Relaxed structures from a DFT study of these cases:
- a Si dangling bond (backed by two Si and one O) with added NH2 near the interface of HfO2 on Si(001)
- a Si dangling bond (backed by two Si and one O) near the interface of HfO2 on Si(001)

They can include metastable forms and reference structures, such as a clean host or a free molecule. Learned potentials proposed many of the starting structures, and made any amorphous part.

A periodic cell (H5Hf39NO90Si104), relaxed in HSE06:
239
Lattice="10.8885 0 0 0 10.8885 0 -0.3885 -0.5417 31.6355" pbc="T T T"
O 1.32 9.352 0.19
O 1.173 4.136 0.309
Si 7.628 8.39 0.406
Si 0.155 10.485 0.41
Si 5.354 10.712 0.445
Si 2.396 3.076 0.563
Si 5.823 4.975 0.743
Si 10.861 5.189 0.665
Si 2.379 8.224 0.718
Si 7.432 3.184 0.773
Si 1.223 1.318 1.693
Si 9.316 9.487 1.705
Si 6.519 1.338 1.864
Si 9.292 4.036 1.942
Si 3.962 4.113 1.942
Si 6.681 6.802 1.91
Si 3.916 9.51 1.897
Si 1.124 6.748 1.986
Si 8 -0.016 3.121
Si 2.535 0.022 3.188
Si 10.712 2.607 3.154
Si 5.266 8.129 3.24
Si 10.609 8.156 3.209
Si 5.198 2.662 3.293
Si 2.572 5.446 3.285
Si 8.035 5.478 3.305
Si 9.337 1.31 4.546
Si 1.174 4.02 4.537
Si 1.137 9.527 4.523
Si 6.65 9.521 4.534
Si 3.854 1.323 4.637
Si 6.608 4.069 4.574
Si 3.893 6.812 4.631
Si 9.363 6.812 4.663
Si 5.271 -0.037 5.92
Si 10.678 -0.034 5.923
Si 7.981 2.694 5.903
Si 10.738 5.404 5.929
Si 2.495 8.174 5.921
Si 7.966 8.174 5.95
Si 2.504 2.7 5.958
Si 5.249 5.419 5.952
Si 1.138 1.335 7.286
Si 6.617 1.339 7.285
Si 3.879 4.061 7.312
Si 9.341 4.056 7.259
Si 1.179 6.78 7.304
Si 6.609 6.8 7.286
Si 3.885 9.507 7.268
Si 9.329 9.511 7.315
Si 2.524 -0.02 8.611
Si 10.679 2.704 8.634
Si 7.988 5.432 8.604
Si 5.226 8.139 8.632
Si 7.964 -0.017 8.666
Si 5.25 2.692 8.653
Si 2.531 5.426 8.679
Si 10.687 8.134 8.657
Si 3.856 1.327 9.995
Si 9.335 1.356 10.006
Si 1.141 4.051 10.012
Si 6.63 4.091 9.966
Si 3.906 6.786 10.027
Si 9.324 6.761 10.01
Si 1.187 9.508 9.981
Si 6.569 9.5 9.999
Si 10.728 -0.005 11.329
Si 7.989 2.758 11.33
Si 7.911 8.1 11.332
Si 5.194 -0.035 11.361
Si 2.494 2.679 11.363
Si 5.274 5.408 11.363
Si 10.69 5.415 11.388
Si 2.534 8.157 11.357
Si 6.551 1.427 12.597
Si 9.32 9.492 12.566
Si 3.878 4.041 12.677
Si 1.208 6.775 12.71
Si 1.16 1.331 12.781
Si 9.335 4.066 12.777
Si 6.591 6.755 12.781
Si 3.852 9.492 12.778
Si 7.958 0.047 13.783
Si 10.654 8.147 13.942
Si 5.2 2.693 14.059
Si 2.608 5.416 14.073
Si 5.19 8.099 14.135
Si 2.508 -0.028 14.176
Si -0.164 2.727 14.156
Si 7.962 5.395 14.162
Si 6.66 9.611 15.145
Si 9.192 1.325 15.284
Si 9.44 6.766 15.402
Si 1.074 9.427 15.411
Si 3.936 1.31 15.532
Si 1.281 4.094 15.5
Si 6.494 4.059 15.482
Si 3.879 6.728 15.613
Si 8.097 8.358 16.418
Si 10.289 -0.272 16.554
Si 1.944 7.623 16.635
Si 5.544 0.026 16.738
Si 7.59 2.383 16.67
Si 0.311 5.859 16.72
Si 2.886 2.959 16.866
Si 5.103 5.207 17.069
O 9.157 9.493 17.198
O 6.609 1.188 17.283
O 6.966 7.671 17.315
O 4.007 4.011 17.532
H 8.804 4.092 17.536
N 8.296 3.313 17.944
O 10.572 0.42 18.023
H 2.158 8.052 18.035
O 5.007 9.945 17.962
O 2.326 2.298 18.249
O -0.048 5.385 18.224
H 8.929 2.799 18.546
O 5.707 5.755 18.487
Hf 5.978 7.979 19.029
Hf 9.234 10.214 19.321
O 7.727 8.96 19.415
Hf 1.01 1.381 19.463
O 1.689 10.293 19.537
O 3.916 7.894 19.568
Hf 3.697 10.002 19.709
O 10.558 2.808 19.785
O 8.112 0.899 19.899
O 8.605 6.111 19.861
O 4.342 1.06 19.969
Hf 10.139 4.837 20.016
O 5.994 2.972 20.113
Hf 3.962 3.163 20.24
O 10.116 8.731 20.325
Hf 6.872 4.902 20.431
O 2.506 4.558 20.502
O 5.503 9.716 20.628
O 6.537 7.076 20.705
O 10.509 0.357 20.786
Hf 6.269 0.88 20.799
O 8.568 3.784 20.817
O 4.845 5.043 21.041
O 2.1 1.976 21.065
Hf 3.363 6.61 21.134
Hf 8.381 7.819 21.164
Hf 9.239 1.978 21.442
Hf 0.872 9.571 21.485
O 0.386 5.268 21.57
O 1.543 7.639 21.581
O 2.957 10.063 21.631
O 7.638 9.892 21.894
O 7.337 1.893 22.229
O 4.031 2.898 22.264
Hf 1.707 3.806 22.316
O 4.457 7.66 22.319
O 9.173 6.359 22.427
O 6.912 4.952 22.498
O -0.172 2.808 22.575
O 5.248 0.464 22.657
Hf 3.204 0.852 22.749
Hf 5.714 9.112 22.768
O 3.07 5.453 22.941
O 10.229 8.744 22.88
Hf 0.191 6.768 23.013
Hf 5.04 4.545 23.223
O 7.434 7.953 23.229
O 1.119 -0.239 23.267
O 9.286 0.748 23.402
O 2.074 2.248 23.704
Hf 8.642 9.749 23.715
Hf 7.867 6.002 24.022
Hf 0.248 1.476 24.11
Hf 6.769 1.48 24.129
O 0.902 5.046 24.08
O 5.957 3.236 24.419
O 1.662 7.732 24.355
O 6.698 10.346 24.431
O 3.335 -0.272 24.498
O 5.768 5.983 24.531
O 9.964 6.645 24.85
O 5 8.577 24.768
Hf 2.642 6.003 24.965
O 3.682 4.258 25.097
O 8.574 4.416 25.235
Hf 1.685 9.578 25.273
O 5.144 1.317 25.621
O 0.28 2.86 25.561
O 8.883 9.611 25.709
O 0.768 0.403 25.81
O 8.003 1.511 25.774
Hf 10.547 4.804 25.785
O 7.687 7.05 25.837
Hf 4.802 10.255 25.913
Hf 5.714 7.244 26.112
Hf 4.413 3.004 26.393
O 3.693 6.834 26.503
O 1.442 5.675 26.564
Hf 9.445 7.772 26.574
O 0.371 8.72 26.735
O 3.074 9.49 26.797
Hf 7.839 3.28 26.877
O 5.974 4.164 26.92
O 6.251 9.178 27.063
Hf 8.049 -0.148 27.325
Hf 0.521 1.825 27.376
O 2.554 2.692 27.355
O 9.816 3.389 27.375
O 9.927 5.992 27.522
O 9.857 0.494 27.868
O 4.534 0.296 27.961
O 7.143 1.682 28.042
Hf 2.381 6.666 28.136
O 6.152 6.715 28.127
O 8.939 8.901 28.216
O 1.465 0.217 28.567
O 3.717 5.273 28.684
Hf -0.04 9.721 28.702
O 4.772 2.932 28.798
O 7.857 4.312 28.757
Hf 3.148 9.928 28.822
Hf 5.887 4.869 28.904
Hf 10.139 4.63 29.035
O 1.665 8.46 29.004
O 0.574 2.98 29.096
O 6.965 -0.467 29.198
Hf 2.549 3.613 29.171
O 1.249 5.363 29.198
O 4.386 8.419 29.244
Hf 6.367 8.466 29.188
Hf 5.676 1.147 29.288
O 7.482 7.368 30.519
O 10.229 10.245 30.526
O 4.443 -0.041 30.655
O 2.778 2.44 30.774
O 5.38 4.851 30.819
H 7.258 2.303 30.93
O 9.793 5.12 30.921
H 2.646 7.005 31.202
O 6.08 9.022 31.611
